Relaxed structures from a DFT study of the aqueous cleavage of the Ge-Ge bond of Ge(GeH3)(OH)2-GeH3 (a cluster model of germanium) by OH⁻; 3 further explicit waters

They can include metastable forms and fragments. Learned potentials proposed many of the starting structures.

The reactants' complex (3 Ge, 15 H and 6 O atoms, charge -1, singlet), relaxed in B3LYP-D4 in a continuum of water:
24
pbc="F F F"
O -1.276 -0.025 0.607
Ge 0.268 -0.811 0.285
O 1.248 0.285 -0.849
Ge -0.007 -2.847 -1.047
Ge 1.595 -1.005 2.339
O 1.644 2.6 0.684
O -0.461 0.937 -2.939
O -0.986 2.43 1.347
O -2.761 0.213 -1.501
H 2.127 2.297 1.468
H 1.474 1.117 -0.372
H 1.356 -3.414 -1.499
H -0.857 -2.568 -2.305
H -0.723 -3.935 -0.218
H 2.981 -1.625 2.057
H 1.816 0.386 2.976
H 0.879 -1.896 3.378
H 0.69 2.602 0.963
H 0.199 0.737 -2.234
H -1.317 0.693 -2.519
H -1.522 2.965 0.743
H -1.129 1.458 1.048
H -3.044 -0.677 -1.755
H -2.195 0.083 -0.658

The products' complex (3 Ge, 15 H and 6 O atoms, charge -1, singlet), relaxed in B3LYP-D4 in a continuum of water:
24
pbc="F F F"
O -0.036 -2.373 -2.227
Ge 0.227 -1.41 -0.683
O 1.616 -0.298 -1.066
Ge 0.991 -2.858 1.123
Ge 0.398 2.173 1.804
O -1.269 -0.56 -0.445
O -1.637 1.774 -1.47
O -2.212 -0.769 1.999
O 0.793 1.841 -2.662
H 0.75 -2.895 -2.456
H 1.346 0.441 -1.662
H 2.263 -3.614 0.693
H 1.303 -2.02 2.376
H -0.109 -3.881 1.46
H -1.093 2.458 1.553
H 0.898 3.08 2.945
H 0.582 0.701 2.206
H 1.202 2.472 0.53
H -1.493 0.851 -1.051
H -1.637 2.388 -0.72
H -1.839 -0.684 1.064
H -1.584 -0.277 2.549
H 0.662 1.578 -3.586
H -0.123 1.883 -2.274

An intermediate (3 Ge, 15 H and 6 O atoms, charge -1, singlet), relaxed in B3LYP-D4 in a continuum of water:
24
pbc="F F F"
O -1.283 0.77 1.36
Ge 0.025 -0.553 0.668
O 1.157 -1.852 -0.412
Ge 0.214 -1.902 2.699
Ge 1.584 1.285 0.201
O 1.067 -0.762 -2.92
O -1.698 2.712 -0.427
O -1.402 0.773 -2.458
O -1.329 -1.12 -0.481
H -2.12 0.342 1.597
H 2.066 -1.848 -0.077
H -0.391 -3.307 2.468
H 1.701 -2.103 3.073
H -0.498 -1.278 3.922
H 3.038 0.762 0.268
H 1.454 2.427 1.237
H 1.386 1.907 -1.197
H 1.139 -1.175 -2.018
H -0.962 3.33 -0.307
H -1.556 2.005 0.27
H -1.472 0.049 -1.789
H -1.439 1.576 -1.892
H 0.322 -0.136 -2.832
H -1.003 -1.901 -0.954

An intermediate (3 Ge, 15 H and 6 O atoms, charge -1, singlet), relaxed in B3LYP-D4 in a continuum of water:
24
pbc="F F F"
O -0.716 -1.236 -0.172
Ge 1.042 -0.887 -0.51
O 1.286 -1.041 -2.277
Ge 2.576 -2.285 0.762
Ge -0.017 1.334 2.907
O 1.124 0.889 -0.205
O -2.617 0.689 0.294
O -1 2.11 -1.514
O -0.652 0.39 -3.608
H -0.905 -2.184 -0.082
H 0.593 -0.547 -2.788
H 2.339 -1.978 2.247
H 2.262 -3.755 0.447
H 4.011 -1.929 0.347
H -0.263 -0.002 3.755
H -1.589 1.647 2.744
H 0.148 2.274 4.192
H 0.908 1.093 0.752
H -1.979 -0.052 0.161
H -2.356 1.067 1.155
H -1.699 1.728 -0.937
H -0.175 1.791 -1.076
H -1.448 -0.154 -3.708
H -0.872 1.036 -2.887
